ZnCdBi8 (P-1)

This crystal was built from CdAs4 (P21/c; itself a constructed crystal) by replacing 50% of the Cd by Zn in an ordered pattern, then replacing As by Bi.

How was it computed?
The geometry is from PBEsol (GPAW, 550 eV cutoff) under symmetry constraints. Single-point runs followed with the hybrid HSE06 (VASP).

Computing times, on virtual CPUs of a shared Intel Xeon server
Method | k-points | One run
PBEsol (GPAW) | 6×6×4 | 5.1 min on 8 CPUs
r2SCAN (VASP) | 6×6×4 | not given
SCAN+rVV10 (VASP) | 6×6×4 | not given
HSE06 (VASP) | 6×6×4 | not given
One run is the wall time to compute the 10-atom cell from scratch, at fixed geometry with those k-points, plus any analysis of its bands, orbitals and charges, which differs between methods. HSE06 (VASP) takes its exact exchange from every second k-point along each axis.

HSE06 tends to make a metal's bands too wide and its moments too large, so a GGA is often nearer to measurement. The density of states is a broadened average over interpolated bands, and can be 20% or more from the value at the Fermi level itself.

Where are the atoms?
The crystal is triclinic (P-1). Its primitive cell in POSCAR format:
ZnCdBi8
1.0
6.0285 0.0312 -0.1673
0.0313 6.51 0.0256
-1.3564 0.0405 8.255
Bi Zn Cd
8 1 1
Direct
0.1957 0.1839 0.7614
0.8043 0.8161 0.2386
0.8136 0.6962 0.7602
0.1864 0.3038 0.2398
0.3459 0.666 0.0556
0.6541 0.334 0.9444
0.6421 0.1608 0.4334
0.3579 0.8392 0.5666
0 0 0
0 0.5 0.5

What does the calculation predict?
Property | Method and value
Formation energy (eV/atom) | PBEsol gives 0.128
Volume per atom (Å³) | PBEsol gives 32.25
Density of states at E_F (states/eV per atom) | PBEsol gives 0.36, HSE06 gives 0.26

It has no band gap in PBEsol, and the states at the Fermi level are mainly Bi p. It has none in HSE06 either. With 8×7×5 k-points in place of 6×6×4, PBEsol gives a density of states at E_F of 0.39 states/eV per atom. The machine-learned potential PET-MAD-S 1.6 has no result, as it relaxes the crystal to another structure.

What is known of its stability?
In PBEsol it is unstable against its elements.